Relaxed point defects in AlNi5Co4 (Cmmm)

Each is one defect in a periodic cell, named by the atoms that it adds and removes. Nearby atoms may have rearranged, and its site needn't be the most stable one. Unless it was free, the lattice is the bulk crystal's, which may come from another functional.

One Co vacancy (Al9Co35Ni45, net moment 88.4 μB), relaxed in r2SCAN:
89
Lattice="-5.2788 -8.7624 0 0 -17.5248 0 0 0 10.5259" pbc="T T T"
Co -3.556 -21.057 0
Ni -1.767 -19.323 0
Al -3.506 -17.505 0
Al 0 -17.52 0
Ni -1.74 -15.718 0
Co -3.504 -14.023 0
Co -1.723 -12.295 0
Ni -3.512 -10.56 0
Ni 0 -10.538 0
Al -1.773 -8.743 0
Ni -3.539 -6.955 0
Ni 0 -6.963 0
Co -1.775 -5.26 0
Co 0 -3.526 0
Co -3.538 -22.771 1.732
Ni -3.524 -19.31 1.746
Ni 0 -15.721 1.739
Co -1.74 -14.009 1.732
Co -3.511 -12.282 1.744
Co 0 -12.3 1.729
Ni -1.755 -10.548 1.746
Co -1.767 -3.519 1.744
Ni 0 -1.793 1.749
Ni -1.757 -17.522 1.751
Ni -3.516 -15.732 1.756
Ni -3.522 -8.759 1.751
Ni 0 -8.754 1.75
Ni -1.763 -6.97 1.756
Co 0 -5.239 1.752
Co -3.523 -21.038 3.503
Ni -1.76 -19.318 3.505
Al -3.52 -17.524 3.507
Al 0 -17.515 3.498
Ni -1.759 -15.732 3.506
Co -3.505 -14.007 3.497
Co 0 -14.015 3.487
Co -1.755 -12.276 3.503
Ni -3.519 -10.556 3.505
Ni 0 -10.56 3.498
Al -1.759 -8.762 3.507
Ni -3.52 -6.969 3.506
Ni 0 -6.962 3.507
Co -1.774 -5.245 3.497
Co 0 -3.519 3.501
Co -3.527 -22.767 5.263
Ni -3.521 -19.317 5.263
Ni -1.757 -17.526 5.263
Ni -3.518 -15.728 5.263
Ni 0 -15.732 5.263
Co -1.752 -14.004 5.263
Co -3.513 -12.286 5.263
Co 0 -12.288 5.263
Ni -1.757 -10.555 5.263
Ni -3.522 -8.763 5.263
Ni 0 -8.76 5.263
Ni -1.761 -6.966 5.263
Co 0 -5.239 5.263
Co -1.765 -3.523 5.263
Ni 0 -1.793 5.263
Co -3.523 -21.038 7.023
Ni -1.76 -19.318 7.021
Al -3.52 -17.524 7.018
Al 0 -17.515 7.028
Ni -1.759 -15.732 7.019
Co -3.505 -14.007 7.029
Co 0 -14.015 7.039
Co -1.755 -12.276 7.023
Ni -3.519 -10.556 7.021
Ni 0 -10.56 7.028
Al -1.759 -8.762 7.018
Ni -3.52 -6.969 7.019
Ni 0 -6.962 7.019
Co -1.774 -5.245 7.029
Co 0 -3.519 7.025
Co -3.538 -22.771 8.794
Ni -3.524 -19.31 8.78
Ni -1.757 -17.522 8.775
Ni -3.516 -15.732 8.77
Ni 0 -15.721 8.787
Co -1.74 -14.009 8.794
Co -3.511 -12.282 8.782
Co 0 -12.3 8.797
Ni -1.755 -10.548 8.78
Ni -3.522 -8.759 8.775
Ni 0 -8.754 8.776
Ni -1.763 -6.97 8.77
Co 0 -5.239 8.774
Co -1.767 -3.519 8.782
Ni 0 -1.793 8.777

One Ni vacancy (Al9Co36Ni44, net moment 89.6 μB), relaxed in r2SCAN:
89
Lattice="-5.2788 -8.7624 0 0 -17.5248 0 0 0 10.5259" pbc="T T T"
Ni -1.749 -19.312 0.002
Al -3.519 -17.525 0.008
Ni -1.749 -15.738 0.002
Ni -3.519 -10.574 0.001
Ni -0.01 -10.55 0.002
Ni -3.519 -6.951 0.001
Ni -0.01 -6.975 0.002
Al -5.216 -8.762 0.063
Al -1.822 -8.762 0.063
Co -3.519 -22.772 1.754
Co -5.277 -21.046 1.754
Ni -3.519 -19.306 1.754
Ni -1.728 -17.525 1.754
Ni -3.519 -15.743 1.754
Ni 0 -15.713 1.754
Co -5.277 -14.004 1.754
Co -1.762 -14.004 1.754
Co -3.519 -12.277 1.754
Ni -1.759 -10.574 1.754
Ni -0.031 -8.762 1.754
Ni -1.759 -6.951 1.754
Co -1.762 -3.521 1.754
Ni 0 -1.811 1.754
Al -5.216 -8.762 3.446
Al -1.822 -8.762 3.446
Co -5.277 -22.767 3.512
Co -3.519 -21.03 3.511
Ni -1.749 -19.312 3.507
Al -3.519 -17.525 3.501
Ni -1.749 -15.738 3.507
Co -3.519 -14.02 3.511
Co -5.277 -12.283 3.512
Co -1.761 -12.283 3.512
Ni -3.519 -10.574 3.508
Ni -0.01 -10.55 3.507
Ni -3.519 -6.951 3.508
Ni -0.01 -6.975 3.507
Co -1.761 -5.242 3.512
Ni -1.742 -17.525 5.246
Ni -3.519 -8.762 5.232
Ni -0.017 -8.762 5.246
Ni -5.275 -24.502 5.254
Co -3.519 -22.76 5.267
Ni -3.519 -19.307 5.262
Ni -3.519 -15.743 5.262
Co -1.758 -14.009 5.265
Co -3.519 -12.29 5.267
Co -0.002 -12.278 5.265
Ni -5.275 -10.548 5.254
Ni -1.764 -10.548 5.254
Ni -1.764 -6.977 5.254
Co -0.002 -5.247 5.265
Co -1.758 -3.516 5.265
Co -3.519 -21.04 7.017
Ni -1.758 -19.308 7.017
Al -3.519 -17.525 7.017
Ni -1.758 -15.742 7.017
Co -3.519 -14.01 7.017
Co -0.002 -14.013 7.017
Co -1.758 -12.274 7.017
Ni -3.519 -10.549 7.017
Ni -0.002 -10.545 7.017
Al -5.269 -8.762 7.017
Al -1.769 -8.762 7.017
Ni -3.519 -6.976 7.017
Ni -0.002 -6.979 7.017
Co -1.758 -5.251 7.017
Co -0.002 -3.512 7.017
Ni -5.275 -24.502 8.78
Co -3.519 -22.76 8.768
Ni -3.519 -19.307 8.773
Ni -1.742 -17.525 8.789
Ni -3.519 -15.743 8.773
Co -1.758 -14.009 8.769
Co -3.519 -12.29 8.768
Co -0.002 -12.278 8.769
Ni -5.275 -10.548 8.78
Ni -1.764 -10.548 8.78
Ni -3.519 -8.762 8.802
Ni -0.017 -8.762 8.789
Ni -1.764 -6.977 8.78
Co -0.002 -5.247 8.769
Co -1.758 -3.516 8.769
Co -5.277 -22.767 10.522
Co -3.519 -21.03 10.523
Co -3.519 -14.02 10.523
Co -5.277 -12.283 10.522
Co -1.761 -12.283 10.522
Co -1.761 -5.242 10.522

One Al vacancy (Al8Co36Ni45, net moment 91.8 μB), relaxed in r2SCAN:
89
Lattice="-5.2788 -8.7624 0 0 -17.5248 0 0 0 10.5259" pbc="T T T"
Co -3.507 -21.023 0
Ni -1.73 -19.3 0
Al -3.512 -17.525 0
Ni -1.73 -15.75 0
Co -3.507 -14.026 0
Co 0 -14.02 0
Co -1.772 -12.261 0
Ni -3.549 -10.537 0
Ni 0 -10.546 0
Al -1.767 -8.762 0
Ni -3.549 -6.987 0
Ni 0 -6.979 0
Co -1.772 -5.264 0
Co 0 -3.504 0
Co -3.524 -22.761 1.748
Ni -3.51 -19.308 1.75
Ni -1.708 -17.525 1.704
Ni 0 -15.752 1.727
Ni -3.51 -15.741 1.75
Co -1.755 -13.999 1.748
Co -3.524 -12.288 1.748
Co 0 -12.275 1.747
Ni -1.769 -10.546 1.75
Ni -3.571 -8.762 1.704
Ni -1.769 -6.979 1.75
Co 0 -5.25 1.747
Co -1.755 -3.526 1.748
Ni 0 -1.773 1.727
Ni 0 -8.762 1.756
Co -3.519 -21.039 3.507
Ni -1.755 -19.313 3.501
Al -3.499 -17.525 3.49
Ni -1.755 -15.737 3.501
Co -3.519 -14.011 3.507
Co 0 -14.019 3.494
Co -1.759 -12.277 3.507
Ni -3.524 -10.55 3.501
Ni 0 -10.55 3.508
Al -1.78 -8.762 3.49
Ni -3.524 -6.974 3.501
Ni 0 -6.974 3.508
Co -1.759 -5.248 3.507
Co 0 -3.506 3.494
Al 0 0 3.503
Co -3.522 -22.767 5.263
Ni -3.517 -19.31 5.263
Ni -1.758 -17.525 5.263
Ni -3.517 -15.739 5.263
Ni 0 -15.736 5.263
Co -1.756 -14.004 5.263
Co -3.522 -12.283 5.263
Co 0 -12.285 5.263
Ni -1.762 -10.548 5.263
Ni -3.52 -8.762 5.263
Ni 0 -8.762 5.263
Ni -1.762 -6.977 5.263
Co 0 -5.24 5.263
Co -1.756 -3.52 5.263
Ni 0 -1.788 5.263
Co -3.519 -21.039 7.019
Ni -1.755 -19.313 7.025
Al -3.499 -17.525 7.036
Ni -1.755 -15.737 7.025
Co -3.519 -14.011 7.019
Co 0 -14.019 7.032
Co -1.759 -12.277 7.019
Ni -3.524 -10.55 7.025
Ni 0 -10.55 7.018
Al -1.78 -8.762 7.036
Ni -3.524 -6.974 7.025
Ni 0 -6.974 7.018
Co -1.759 -5.248 7.019
Co 0 -3.506 7.032
Al 0 0 7.023
Co -3.524 -22.761 8.778
Ni -3.51 -19.308 8.776
Ni -1.708 -17.525 8.821
Ni 0 -15.752 8.799
Ni -3.51 -15.741 8.776
Co -1.755 -13.999 8.778
Co -3.524 -12.288 8.778
Co 0 -12.275 8.779
Ni -1.769 -10.546 8.776
Ni -3.571 -8.762 8.821
Ni 0 -8.762 8.77
Ni -1.769 -6.979 8.776
Co 0 -5.25 8.779
Co -1.755 -3.526 8.778
Ni 0 -1.773 8.799
